Relaxed structures from a DFT study of an adlayer of atomic Ta on N-terminated ε-TaN(10-11)

They can include metastable forms and reference structures, such as a clean host or a free molecule. Learned potentials proposed many of the starting structures, and made any amorphous part.

A slab (N48Ta49), relaxed in rev-vdW-DF2 with the first 56 atoms held:
97
Lattice="10.7408 0 0 0 10.4199 0 0 0 25" pbc="T T F"
N 3.712 1.023 6
N 9.083 3.628 6
N 3.712 6.233 6
N 9.083 8.838 6
Ta 5.541 0 6.553
Ta 0.17 2.605 6.553
Ta 5.541 5.21 6.553
Ta 0.17 7.815 6.553
Ta 2.224 0 6.961
N 7.594 0.559 6.961
Ta 7.594 2.605 6.961
N 2.224 3.164 6.961
Ta 2.224 5.21 6.961
N 7.594 5.769 6.961
Ta 7.594 7.815 6.961
N 2.224 8.374 6.961
Ta 9.648 0 7.369
Ta 4.277 2.605 7.369
Ta 9.648 5.21 7.369
Ta 4.277 7.815 7.369
N 0.735 1.023 7.922
N 6.106 3.628 7.922
N 0.735 6.233 7.922
N 6.106 8.838 7.922
N 5.292 1.023 8.447
N 10.662 3.628 8.447
N 5.292 6.233 8.447
N 10.662 8.838 8.447
Ta 7.12 0 9
Ta 1.75 2.605 9
Ta 7.12 5.21 9
Ta 1.75 7.815 9
Ta 3.803 0 9.408
N 9.174 0.559 9.408
Ta 9.174 2.605 9.408
N 3.803 3.164 9.408
Ta 3.803 5.21 9.408
N 9.174 5.769 9.408
Ta 9.174 7.815 9.408
N 3.803 8.374 9.408
Ta 0.486 0 9.816
Ta 5.857 2.605 9.816
Ta 0.486 5.21 9.816
Ta 5.857 7.815 9.816
N 2.315 1.023 10.369
N 7.685 3.628 10.369
N 2.315 6.233 10.369
N 7.685 8.838 10.369
N 6.872 1.023 10.894
N 1.501 3.628 10.894
N 6.872 6.233 10.894
N 1.501 8.838 10.894
Ta 8.7 0 11.447
Ta 3.33 2.605 11.447
Ta 8.7 5.21 11.447
Ta 3.33 7.815 11.447
Ta 0.029 2.579 11.849
N 5.389 8.382 11.835
N 0.01 0.54 11.863
N 5.386 3.164 11.859
Ta 5.396 5.205 11.867
N 0.014 5.764 11.855
Ta 0.012 7.807 11.854
Ta 5.387 10.417 11.853
Ta 2.061 0.002 12.268
Ta 7.446 2.605 12.272
Ta 2.068 5.206 12.273
Ta 7.445 7.8 12.253
N 3.895 1.025 12.805
N 9.291 3.613 12.787
N 3.893 6.239 12.791
N 9.261 8.838 12.794
N 8.409 0.991 13.348
N 8.443 6.183 13.341
N 3.025 8.826 13.334
N 3.054 3.617 13.358
Ta 4.978 2.652 13.939
Ta 10.368 5.183 13.927
Ta 4.909 7.867 13.878
Ta 10.345 10.39 13.942
N 6.966 8.395 14.216
Ta 6.851 0.025 14.313
N 1.624 0.574 14.323
Ta 1.508 2.586 14.268
N 7.032 3.19 14.337
Ta 6.908 5.205 14.3
N 1.642 5.783 14.339
Ta 1.485 7.796 14.285
Ta 3.723 0.038 14.602
Ta 9.1 2.632 14.591
Ta 3.756 5.292 14.599
Ta 9.04 7.76 14.669
N 5.364 1.031 15.157
N 0.019 3.564 15.163
N 10.733 8.75 15.158
N 5.411 6.295 15.346
Ta 6.62 7.702 16.073

A slab (N48Ta49), relaxed in rev-vdW-DF2 with the first 56 atoms held:
97
Lattice="10.7408 0 0 0 10.4199 0 0 0 25" pbc="T T F"
N 3.712 1.023 6
N 9.083 3.628 6
N 3.712 6.233 6
N 9.083 8.838 6
Ta 5.541 0 6.553
Ta 0.17 2.605 6.553
Ta 5.541 5.21 6.553
Ta 0.17 7.815 6.553
Ta 2.224 0 6.961
N 7.594 0.559 6.961
Ta 7.594 2.605 6.961
N 2.224 3.164 6.961
Ta 2.224 5.21 6.961
N 7.594 5.769 6.961
Ta 7.594 7.815 6.961
N 2.224 8.374 6.961
Ta 9.648 0 7.369
Ta 4.277 2.605 7.369
Ta 9.648 5.21 7.369
Ta 4.277 7.815 7.369
N 0.735 1.023 7.922
N 6.106 3.628 7.922
N 0.735 6.233 7.922
N 6.106 8.838 7.922
N 5.292 1.023 8.447
N 10.662 3.628 8.447
N 5.292 6.233 8.447
N 10.662 8.838 8.447
Ta 7.12 0 9
Ta 1.75 2.605 9
Ta 7.12 5.21 9
Ta 1.75 7.815 9
Ta 3.803 0 9.408
N 9.174 0.559 9.408
Ta 9.174 2.605 9.408
N 3.803 3.164 9.408
Ta 3.803 5.21 9.408
N 9.174 5.769 9.408
Ta 9.174 7.815 9.408
N 3.803 8.374 9.408
Ta 0.486 0 9.816
Ta 5.857 2.605 9.816
Ta 0.486 5.21 9.816
Ta 5.857 7.815 9.816
N 2.315 1.023 10.369
N 7.685 3.628 10.369
N 2.315 6.233 10.369
N 7.685 8.838 10.369
N 6.872 1.023 10.894
N 1.501 3.628 10.894
N 6.872 6.233 10.894
N 1.501 8.838 10.894
Ta 8.7 0 11.447
Ta 3.33 2.605 11.447
Ta 8.7 5.21 11.447
Ta 3.33 7.815 11.447
N 0.021 0.571 11.801
Ta 0.015 2.603 11.862
N 5.384 3.158 11.857
Ta 5.389 5.197 11.851
N 0.012 5.765 11.871
Ta 0.026 7.805 11.869
N 5.377 8.373 11.856
Ta 5.387 10.412 11.851
Ta 7.434 7.803 12.249
Ta 7.446 2.616 12.271
Ta 2.063 5.213 12.271
Ta 2.082 10.405 12.265
N 3.923 1.019 12.802
N 9.267 3.63 12.824
N 3.896 6.227 12.79
N 9.269 8.837 12.8
N 8.416 0.998 13.301
N 3.045 3.612 13.341
N 8.412 6.205 13.37
N 3.011 8.783 13.364
Ta 10.373 0.029 13.839
Ta 5.001 2.599 13.945
Ta 4.954 7.835 13.918
Ta 10.348 5.205 13.951
N 1.655 0.579 14.306
Ta 1.51 2.594 14.258
N 7.002 3.197 14.323
Ta 6.853 5.203 14.266
N 1.619 5.843 14.326
Ta 1.417 7.862 14.335
N 6.963 8.382 14.266
Ta 7.007 10.401 14.459
Ta 3.761 0.029 14.611
Ta 3.713 5.254 14.595
Ta 8.982 7.926 14.621
Ta 9.075 2.51 14.657
N 5.396 0.964 15.191
N 0.003 3.533 15.155
N 5.361 6.191 15.155
N 10.69 8.968 15.419
Ta 9.318 10.175 16.273

A slab (N48Ta52), relaxed in rev-vdW-DF2 with the first 56 atoms held:
100
Lattice="10.7408 0 0 0 10.4199 0 0 0 25" pbc="T T F"
N 3.712 1.023 6
N 9.083 3.628 6
N 3.712 6.233 6
N 9.083 8.838 6
Ta 5.541 0 6.553
Ta 0.17 2.605 6.553
Ta 5.541 5.21 6.553
Ta 0.17 7.815 6.553
Ta 2.224 0 6.961
N 7.594 0.559 6.961
Ta 7.594 2.605 6.961
N 2.224 3.164 6.961
Ta 2.224 5.21 6.961
N 7.594 5.769 6.961
Ta 7.594 7.815 6.961
N 2.224 8.374 6.961
Ta 9.648 0 7.369
Ta 4.277 2.605 7.369
Ta 9.648 5.21 7.369
Ta 4.277 7.815 7.369
N 0.735 1.023 7.922
N 6.106 3.628 7.922
N 0.735 6.233 7.922
N 6.106 8.838 7.922
N 5.292 1.023 8.447
N 10.662 3.628 8.447
N 5.292 6.233 8.447
N 10.662 8.838 8.447
Ta 7.12 0 9
Ta 1.75 2.605 9
Ta 7.12 5.21 9
Ta 1.75 7.815 9
Ta 3.803 0 9.408
N 9.174 0.559 9.408
Ta 9.174 2.605 9.408
N 3.803 3.164 9.408
Ta 3.803 5.21 9.408
N 9.174 5.769 9.408
Ta 9.174 7.815 9.408
N 3.803 8.374 9.408
Ta 0.486 0 9.816
Ta 5.857 2.605 9.816
Ta 0.486 5.21 9.816
Ta 5.857 7.815 9.816
N 2.315 1.023 10.369
N 7.685 3.628 10.369
N 2.315 6.233 10.369
N 7.685 8.838 10.369
N 6.872 1.023 10.894
N 1.501 3.628 10.894
N 6.872 6.233 10.894
N 1.501 8.838 10.894
Ta 8.7 0 11.447
Ta 3.33 2.605 11.447
Ta 8.7 5.21 11.447
Ta 3.33 7.815 11.447
N 0.011 5.778 11.832
Ta 0.003 7.821 11.836
N 0.019 0.566 11.863
Ta 0.021 2.604 11.872
N 5.387 3.149 11.867
Ta 5.393 5.193 11.86
N 5.385 8.36 11.856
Ta 5.397 10.402 11.86
Ta 2.079 5.188 12.241
Ta 2.083 0.01 12.276
Ta 7.437 2.605 12.28
Ta 7.432 7.811 12.266
N 3.909 1.013 12.803
N 9.263 3.636 12.806
N 3.904 6.225 12.787
N 9.267 8.853 12.801
N 3.081 8.822 13.283
N 8.423 1.024 13.362
N 3.072 3.579 13.362
N 8.388 6.223 13.361
Ta 10.301 0.058 13.919
Ta 4.995 2.546 13.938
Ta 10.264 5.26 13.876
Ta 4.963 7.788 13.948
N 1.582 5.744 14.178
Ta 1.578 7.795 14.247
N 1.631 0.585 14.327
Ta 1.522 2.624 14.32
N 7.014 3.186 14.344
Ta 6.829 5.205 14.306
N 6.992 8.354 14.318
Ta 6.885 10.379 14.277
Ta 9.126 2.696 14.627
Ta 9.063 7.858 14.632
Ta 3.661 5.191 14.671
Ta 3.716 10.301 14.686
N 5.401 0.912 15.155
N 5.333 6.183 15.221
N 0.035 8.879 15.24
N 0.054 3.721 15.313
Ta 1.254 5.319 16.111
Ta 1.387 10.006 16.302
Ta 2.957 7.795 16.575
Ta 0.324 7.71 16.971

A slab (N48Ta52), relaxed in rev-vdW-DF2 with the first 56 atoms held:
100
Lattice="10.7408 0 0 0 10.4199 0 0 0 25" pbc="T T F"
N 3.712 1.023 6
N 9.083 3.628 6
N 3.712 6.233 6
N 9.083 8.838 6
Ta 5.541 0 6.553
Ta 0.17 2.605 6.553
Ta 5.541 5.21 6.553
Ta 0.17 7.815 6.553
Ta 2.224 0 6.961
N 7.594 0.559 6.961
Ta 7.594 2.605 6.961
N 2.224 3.164 6.961
Ta 2.224 5.21 6.961
N 7.594 5.769 6.961
Ta 7.594 7.815 6.961
N 2.224 8.374 6.961
Ta 9.648 0 7.369
Ta 4.277 2.605 7.369
Ta 9.648 5.21 7.369
Ta 4.277 7.815 7.369
N 0.735 1.023 7.922
N 6.106 3.628 7.922
N 0.735 6.233 7.922
N 6.106 8.838 7.922
N 5.292 1.023 8.447
N 10.662 3.628 8.447
N 5.292 6.233 8.447
N 10.662 8.838 8.447
Ta 7.12 0 9
Ta 1.75 2.605 9
Ta 7.12 5.21 9
Ta 1.75 7.815 9
Ta 3.803 0 9.408
N 9.174 0.559 9.408
Ta 9.174 2.605 9.408
N 3.803 3.164 9.408
Ta 3.803 5.21 9.408
N 9.174 5.769 9.408
Ta 9.174 7.815 9.408
N 3.803 8.374 9.408
Ta 0.486 0 9.816
Ta 5.857 2.605 9.816
Ta 0.486 5.21 9.816
Ta 5.857 7.815 9.816
N 2.315 1.023 10.369
N 7.685 3.628 10.369
N 2.315 6.233 10.369
N 7.685 8.838 10.369
N 6.872 1.023 10.894
N 1.501 3.628 10.894
N 6.872 6.233 10.894
N 1.501 8.838 10.894
Ta 8.7 0 11.447
Ta 3.33 2.605 11.447
Ta 8.7 5.21 11.447
Ta 3.33 7.815 11.447
N 0.019 0.55 11.84
N 5.369 8.396 11.826
Ta 5.367 0.013 11.858
Ta 0.026 2.59 11.858
N 5.391 3.16 11.873
Ta 5.391 5.203 11.869
N 0.024 5.766 11.871
Ta 0.025 7.809 11.87
Ta 7.436 7.789 12.229
Ta 2.071 0.003 12.276
Ta 7.453 2.618 12.271
Ta 2.071 5.216 12.279
N 3.893 1.042 12.809
N 9.286 3.612 12.82
N 3.898 6.239 12.804
N 9.265 8.83 12.785
N 8.437 1.012 13.29
N 8.438 6.162 13.323
N 3.057 3.633 13.366
N 2.997 8.814 13.358
Ta 10.311 0.012 13.913
Ta 10.373 5.187 13.944
Ta 4.91 7.827 13.885
Ta 4.991 2.623 13.95
N 6.941 8.334 14.177
N 1.593 0.578 14.311
Ta 1.509 2.585 14.266
N 7.016 3.198 14.32
Ta 6.897 5.2 14.3
N 1.645 5.846 14.348
Ta 6.981 10.389 14.296
Ta 1.454 7.872 14.439
Ta 3.737 5.301 14.634
Ta 9.04 7.751 14.614
Ta 9.074 2.54 14.657
Ta 3.661 10.414 14.721
N 0.006 3.529 15.166
N 5.4 1.044 15.258
N 5.428 6.237 15.35
N 10.554 8.936 15.413
Ta 6.69 7.852 16.157
Ta 8.796 9.941 16.348
Ta 4.159 8.467 16.465
Ta 5.839 0.014 16.904

A slab (N48Ta52), relaxed in rev-vdW-DF2 with the first 56 atoms held:
100
Lattice="10.7408 0 0 0 10.4199 0 0 0 25" pbc="T T F"
N 3.712 1.023 6
N 9.083 3.628 6
N 3.712 6.233 6
N 9.083 8.838 6
Ta 5.541 0 6.553
Ta 0.17 2.605 6.553
Ta 5.541 5.21 6.553
Ta 0.17 7.815 6.553
Ta 2.224 0 6.961
N 7.594 0.559 6.961
Ta 7.594 2.605 6.961
N 2.224 3.164 6.961
Ta 2.224 5.21 6.961
N 7.594 5.769 6.961
Ta 7.594 7.815 6.961
N 2.224 8.374 6.961
Ta 9.648 0 7.369
Ta 4.277 2.605 7.369
Ta 9.648 5.21 7.369
Ta 4.277 7.815 7.369
N 0.735 1.023 7.922
N 6.106 3.628 7.922
N 0.735 6.233 7.922
N 6.106 8.838 7.922
N 5.292 1.023 8.447
N 10.662 3.628 8.447
N 5.292 6.233 8.447
N 10.662 8.838 8.447
Ta 7.12 0 9
Ta 1.75 2.605 9
Ta 7.12 5.21 9
Ta 1.75 7.815 9
Ta 3.803 0 9.408
N 9.174 0.559 9.408
Ta 9.174 2.605 9.408
N 3.803 3.164 9.408
Ta 3.803 5.21 9.408
N 9.174 5.769 9.408
Ta 9.174 7.815 9.408
N 3.803 8.374 9.408
Ta 0.486 0 9.816
Ta 5.857 2.605 9.816
Ta 0.486 5.21 9.816
Ta 5.857 7.815 9.816
N 2.315 1.023 10.369
N 7.685 3.628 10.369
N 2.315 6.233 10.369
N 7.685 8.838 10.369
N 6.872 1.023 10.894
N 1.501 3.628 10.894
N 6.872 6.233 10.894
N 1.501 8.838 10.894
Ta 8.7 0 11.447
Ta 3.33 2.605 11.447
Ta 8.7 5.21 11.447
Ta 3.33 7.815 11.447
N 0.021 5.785 11.814
N 0.021 0.555 11.875
Ta 0.034 2.589 11.877
N 5.388 3.161 11.859
Ta 5.387 5.204 11.862
Ta 0.012 7.824 11.861
N 5.38 8.363 11.862
Ta 5.395 10.402 11.863
Ta 2.067 0.003 12.285
Ta 7.443 2.591 12.267
Ta 2.083 5.196 12.264
Ta 7.428 7.825 12.25
N 3.911 1.014 12.805
N 9.265 3.615 12.784
N 3.906 6.235 12.811
N 9.252 8.867 12.761
N 8.41 6.205 13.252
N 8.435 1.005 13.374
N 3.079 3.597 13.378
N 3.032 8.809 13.357
Ta 10.299 5.191 13.834
Ta 4.995 2.596 13.934
Ta 4.927 7.839 13.941
Ta 10.334 10.407 13.961
Ta 6.882 0.006 14.297
N 1.638 0.605 14.347
Ta 1.52 2.625 14.345
N 7.022 3.126 14.335
Ta 7.006 5.158 14.343
N 1.599 5.756 14.252
Ta 1.491 7.786 14.338
N 6.941 8.38 14.355
Ta 3.724 0.028 14.615
Ta 9.079 2.72 14.641
Ta 9.004 7.769 14.591
Ta 3.734 5.213 14.678
N 5.38 0.977 15.172
N 10.739 8.815 15.306
N 0.02 3.692 15.43
N 5.443 6.234 15.352
Ta 1.169 5.314 16.193
Ta 6.947 7.233 16.251
Ta 9.215 5.374 16.404
Ta 10.362 7.597 16.913

A slab (N48Ta54), relaxed in rev-vdW-DF2 with the first 56 atoms held:
102
Lattice="10.7408 0 0 0 10.4199 0 0 0 25" pbc="T T F"
N 3.712 1.023 6
N 9.083 3.628 6
N 3.712 6.233 6
N 9.083 8.838 6
Ta 5.541 0 6.553
Ta 0.17 2.605 6.553
Ta 5.541 5.21 6.553
Ta 0.17 7.815 6.553
Ta 2.224 0 6.961
N 7.594 0.559 6.961
Ta 7.594 2.605 6.961
N 2.224 3.164 6.961
Ta 2.224 5.21 6.961
N 7.594 5.769 6.961
Ta 7.594 7.815 6.961
N 2.224 8.374 6.961
Ta 9.648 0 7.369
Ta 4.277 2.605 7.369
Ta 9.648 5.21 7.369
Ta 4.277 7.815 7.369
N 0.735 1.023 7.922
N 6.106 3.628 7.922
N 0.735 6.233 7.922
N 6.106 8.838 7.922
N 5.292 1.023 8.447
N 10.662 3.628 8.447
N 5.292 6.233 8.447
N 10.662 8.838 8.447
Ta 7.12 0 9
Ta 1.75 2.605 9
Ta 7.12 5.21 9
Ta 1.75 7.815 9
Ta 3.803 0 9.408
N 9.174 0.559 9.408
Ta 9.174 2.605 9.408
N 3.803 3.164 9.408
Ta 3.803 5.21 9.408
N 9.174 5.769 9.408
Ta 9.174 7.815 9.408
N 3.803 8.374 9.408
Ta 0.486 0 9.816
Ta 5.857 2.605 9.816
Ta 0.486 5.21 9.816
Ta 5.857 7.815 9.816
N 2.315 1.023 10.369
N 7.685 3.628 10.369
N 2.315 6.233 10.369
N 7.685 8.838 10.369
N 6.872 1.023 10.894
N 1.501 3.628 10.894
N 6.872 6.233 10.894
N 1.501 8.838 10.894
Ta 8.7 0 11.447
Ta 3.33 2.605 11.447
Ta 8.7 5.21 11.447
Ta 3.33 7.815 11.447
N 5.383 3.172 11.849
Ta 5.378 5.214 11.85
N 5.382 8.382 11.849
Ta 5.379 0.004 11.85
N 0.017 0.545 11.864
Ta 0.025 2.587 11.863
N 0.017 5.755 11.864
Ta 0.025 7.797 11.863
Ta 2.066 0.002 12.273
Ta 7.454 2.596 12.251
Ta 2.066 5.212 12.273
Ta 7.454 7.806 12.251
N 3.897 1.04 12.809
N 9.276 3.621 12.801
N 3.898 6.25 12.809
N 9.277 8.831 12.802
N 8.462 1.005 13.298
N 8.461 6.215 13.298
N 3.032 3.626 13.375
N 3.032 8.835 13.375
Ta 4.91 2.65 13.901
Ta 4.91 7.86 13.901
Ta 10.334 5.178 13.96
Ta 10.333 10.387 13.96
N 6.968 3.141 14.22
N 6.968 8.351 14.22
N 1.618 0.559 14.323
Ta 1.481 2.582 14.294
Ta 6.957 5.203 14.285
N 1.618 5.769 14.323
Ta 1.481 7.792 14.293
Ta 6.956 10.413 14.285
Ta 3.691 0.066 14.653
Ta 9.06 2.533 14.697
Ta 3.691 5.275 14.653
Ta 9.06 7.743 14.697
N 0.001 3.562 15.198
N 0.002 8.771 15.197
N 5.397 1.114 15.265
N 5.397 6.324 15.265
Ta 6.713 2.575 16.218
Ta 6.713 7.787 16.218
Ta 8.295 0.058 16.589
Ta 8.297 5.265 16.588
Ta 5.763 5.177 16.952
Ta 5.763 10.387 16.953

A slab (N48Ta54), relaxed in rev-vdW-DF2 with the first 56 atoms held:
102
Lattice="10.7408 0 0 0 10.4199 0 0 0 25" pbc="T T F"
N 3.712 1.023 6
N 9.083 3.628 6
N 3.712 6.233 6
N 9.083 8.838 6
Ta 5.541 0 6.553
Ta 0.17 2.605 6.553
Ta 5.541 5.21 6.553
Ta 0.17 7.815 6.553
Ta 2.224 0 6.961
N 7.594 0.559 6.961
Ta 7.594 2.605 6.961
N 2.224 3.164 6.961
Ta 2.224 5.21 6.961
N 7.594 5.769 6.961
Ta 7.594 7.815 6.961
N 2.224 8.374 6.961
Ta 9.648 0 7.369
Ta 4.277 2.605 7.369
Ta 9.648 5.21 7.369
Ta 4.277 7.815 7.369
N 0.735 1.023 7.922
N 6.106 3.628 7.922
N 0.735 6.233 7.922
N 6.106 8.838 7.922
N 5.292 1.023 8.447
N 10.662 3.628 8.447
N 5.292 6.233 8.447
N 10.662 8.838 8.447
Ta 7.12 0 9
Ta 1.75 2.605 9
Ta 7.12 5.21 9
Ta 1.75 7.815 9
Ta 3.803 0 9.408
N 9.174 0.559 9.408
Ta 9.174 2.605 9.408
N 3.803 3.164 9.408
Ta 3.803 5.21 9.408
N 9.174 5.769 9.408
Ta 9.174 7.815 9.408
N 3.803 8.374 9.408
Ta 0.486 0 9.816
Ta 5.857 2.605 9.816
Ta 0.486 5.21 9.816
Ta 5.857 7.815 9.816
N 2.315 1.023 10.369
N 7.685 3.628 10.369
N 2.315 6.233 10.369
N 7.685 8.838 10.369
N 6.872 1.023 10.894
N 1.501 3.628 10.894
N 6.872 6.233 10.894
N 1.501 8.838 10.894
Ta 8.7 0 11.447
Ta 3.33 2.605 11.447
Ta 8.7 5.21 11.447
Ta 3.33 7.815 11.447
N 0.016 0.559 11.833
N 5.387 8.39 11.819
Ta 5.378 0.009 11.853
Ta 0.023 2.596 11.876
N 5.384 3.17 11.877
Ta 5.392 5.21 11.88
N 0.025 5.755 11.884
Ta 0.027 7.799 11.879
Ta 7.456 7.791 12.24
Ta 2.078 10.41 12.25
Ta 7.432 2.63 12.261
Ta 2.075 5.192 12.289
N 3.895 1.043 12.783
N 9.267 3.624 12.804
N 3.893 6.238 12.804
N 9.28 8.844 12.796
N 8.426 1.037 13.294
N 3.024 8.794 13.299
N 3.057 3.608 13.39
N 8.456 6.177 13.363
Ta 10.297 0.031 13.886
Ta 4.93 7.826 13.859
Ta 4.955 2.625 13.957
Ta 10.359 5.134 13.975
N 6.984 8.351 14.194
N 1.613 0.496 14.279
Ta 1.521 2.542 14.325
N 6.958 3.241 14.318
Ta 6.875 5.263 14.349
Ta 6.976 10.398 14.296
N 1.649 5.75 14.363
Ta 1.56 7.773 14.431
Ta 9.105 7.768 14.646
Ta 8.935 2.58 14.656
Ta 3.73 5.343 14.66
Ta 3.708 10.364 14.663
N 5.397 1.024 15.272
N 10.731 3.48 15.317
N 5.375 6.342 15.474
N 10.677 8.904 15.507
Ta 6.755 7.937 16.173
Ta 1.304 10.231 16.24
Ta 3.966 8.326 16.381
Ta 8.983 10.15 16.394
Ta 10.545 1.952 16.784
Ta 5.785 10.329 16.885

A slab (N48Ta54), relaxed in rev-vdW-DF2 with the first 56 atoms held:
102
Lattice="10.7408 0 0 0 10.4199 0 0 0 25" pbc="T T F"
N 3.712 1.023 6
N 9.083 3.628 6
N 3.712 6.233 6
N 9.083 8.838 6
Ta 5.541 0 6.553
Ta 0.17 2.605 6.553
Ta 5.541 5.21 6.553
Ta 0.17 7.815 6.553
Ta 2.224 0 6.961
N 7.594 0.559 6.961
Ta 7.594 2.605 6.961
N 2.224 3.164 6.961
Ta 2.224 5.21 6.961
N 7.594 5.769 6.961
Ta 7.594 7.815 6.961
N 2.224 8.374 6.961
Ta 9.648 0 7.369
Ta 4.277 2.605 7.369
Ta 9.648 5.21 7.369
Ta 4.277 7.815 7.369
N 0.735 1.023 7.922
N 6.106 3.628 7.922
N 0.735 6.233 7.922
N 6.106 8.838 7.922
N 5.292 1.023 8.447
N 10.662 3.628 8.447
N 5.292 6.233 8.447
N 10.662 8.838 8.447
Ta 7.12 0 9
Ta 1.75 2.605 9
Ta 7.12 5.21 9
Ta 1.75 7.815 9
Ta 3.803 0 9.408
N 9.174 0.559 9.408
Ta 9.174 2.605 9.408
N 3.803 3.164 9.408
Ta 3.803 5.21 9.408
N 9.174 5.769 9.408
Ta 9.174 7.815 9.408
N 3.803 8.374 9.408
Ta 0.486 0 9.816
Ta 5.857 2.605 9.816
Ta 0.486 5.21 9.816
Ta 5.857 7.815 9.816
N 2.315 1.023 10.369
N 7.685 3.628 10.369
N 2.315 6.233 10.369
N 7.685 8.838 10.369
N 6.872 1.023 10.894
N 1.501 3.628 10.894
N 6.872 6.233 10.894
N 1.501 8.838 10.894
Ta 8.7 0 11.447
Ta 3.33 2.605 11.447
Ta 8.7 5.21 11.447
Ta 3.33 7.815 11.447
Ta 5.374 0.004 11.846
N 5.388 8.377 11.835
N 0.017 0.556 11.855
Ta 0.021 2.598 11.863
N 5.379 3.163 11.87
Ta 5.396 5.201 11.869
N 0.023 5.758 11.872
Ta 0.029 7.801 11.878
Ta 7.426 2.617 12.246
Ta 7.46 7.795 12.244
Ta 2.072 5.201 12.291
Ta 2.074 10.407 12.266
N 3.895 1.034 12.804
N 9.262 3.652 12.753
N 3.903 6.224 12.805
N 9.279 8.844 12.801
N 8.429 1.023 13.275
N 3.042 3.61 13.38
N 8.467 6.2 13.372
N 3.053 8.803 13.352
Ta 10.28 0.03 13.934
Ta 4.918 2.64 13.943
Ta 4.918 7.833 13.872
Ta 10.36 5.148 13.962
N 6.968 8.341 14.185
N 1.614 0.507 14.263
Ta 1.511 2.541 14.345
N 6.929 3.186 14.305
Ta 6.924 5.225 14.315
Ta 1.524 7.773 14.315
Ta 6.955 10.38 14.256
N 1.663 5.759 14.371
Ta 8.984 2.591 14.583
Ta 3.761 5.292 14.634
Ta 9.065 7.836 14.677
Ta 3.713 10.374 14.674
N 5.431 1.045 15.278
N 0.012 3.547 15.306
N 5.458 6.305 15.314
N 0.049 8.858 15.377
Ta 6.666 7.908 16.131
Ta 1.218 10.338 16.206
Ta 6.912 2.083 16.336
Ta 8.46 10.255 16.583
Ta 10.397 1.945 16.661
Ta 5.671 10.285 16.985

A slab (N48Ta56), relaxed in rev-vdW-DF2 with the first 56 atoms held:
104
Lattice="10.7408 0 0 0 10.4199 0 0 0 25" pbc="T T F"
N 3.712 1.023 6
N 9.083 3.628 6
N 3.712 6.233 6
N 9.083 8.838 6
Ta 5.541 0 6.553
Ta 0.17 2.605 6.553
Ta 5.541 5.21 6.553
Ta 0.17 7.815 6.553
Ta 2.224 0 6.961
N 7.594 0.559 6.961
Ta 7.594 2.605 6.961
N 2.224 3.164 6.961
Ta 2.224 5.21 6.961
N 7.594 5.769 6.961
Ta 7.594 7.815 6.961
N 2.224 8.374 6.961
Ta 9.648 0 7.369
Ta 4.277 2.605 7.369
Ta 9.648 5.21 7.369
Ta 4.277 7.815 7.369
N 0.735 1.023 7.922
N 6.106 3.628 7.922
N 0.735 6.233 7.922
N 6.106 8.838 7.922
N 5.292 1.023 8.447
N 10.662 3.628 8.447
N 5.292 6.233 8.447
N 10.662 8.838 8.447
Ta 7.12 0 9
Ta 1.75 2.605 9
Ta 7.12 5.21 9
Ta 1.75 7.815 9
Ta 3.803 0 9.408
N 9.174 0.559 9.408
Ta 9.174 2.605 9.408
N 3.803 3.164 9.408
Ta 3.803 5.21 9.408
N 9.174 5.769 9.408
Ta 9.174 7.815 9.408
N 3.803 8.374 9.408
Ta 0.486 0 9.816
Ta 5.857 2.605 9.816
Ta 0.486 5.21 9.816
Ta 5.857 7.815 9.816
N 2.315 1.023 10.369
N 7.685 3.628 10.369
N 2.315 6.233 10.369
N 7.685 8.838 10.369
N 6.872 1.023 10.894
N 1.501 3.628 10.894
N 6.872 6.233 10.894
N 1.501 8.838 10.894
Ta 8.7 0 11.447
Ta 3.33 2.605 11.447
Ta 8.7 5.21 11.447
Ta 3.33 7.815 11.447
N 5.389 3.157 11.848
Ta 5.381 5.203 11.842
N 0.017 5.77 11.836
Ta 0.007 7.814 11.847
Ta 5.392 0.003 11.886
N 0.028 0.556 11.877
Ta 0.029 2.598 11.884
N 5.384 8.381 11.865
Ta 7.46 2.587 12.249
Ta 2.081 5.188 12.242
Ta 2.086 0.004 12.294
Ta 7.431 7.83 12.264
N 3.895 1.023 12.824
N 9.273 3.635 12.8
N 3.909 6.234 12.799
N 9.262 8.853 12.791
N 8.43 6.243 13.269
N 3.08 8.838 13.324
N 8.466 1.005 13.37
N 3.047 3.589 13.373
Ta 4.92 2.599 13.897
Ta 10.271 5.236 13.892
Ta 4.925 7.838 13.934
Ta 10.327 10.414 13.942
N 6.97 3.142 14.198
N 1.575 5.71 14.198
Ta 6.931 0.016 14.324
Ta 6.956 5.179 14.257
Ta 1.586 7.749 14.276
N 6.955 8.385 14.348
N 1.627 0.553 14.39
Ta 1.495 2.601 14.36
Ta 9.03 7.757 14.649
Ta 9.072 2.648 14.703
Ta 3.658 5.195 14.67
Ta 3.74 10.375 14.743
N 5.41 6.24 15.243
N 5.48 1.08 15.314
N 0.01 8.808 15.271
N 0.032 3.742 15.395
Ta 6.704 2.717 16.149
Ta 1.31 5.268 16.198
Ta 6.781 7.355 16.359
Ta 1.418 9.832 16.36
Ta 8.504 5.206 16.56
Ta 2.984 7.67 16.623
Ta 0.078 7.48 16.915
Ta 5.682 5.106 16.98
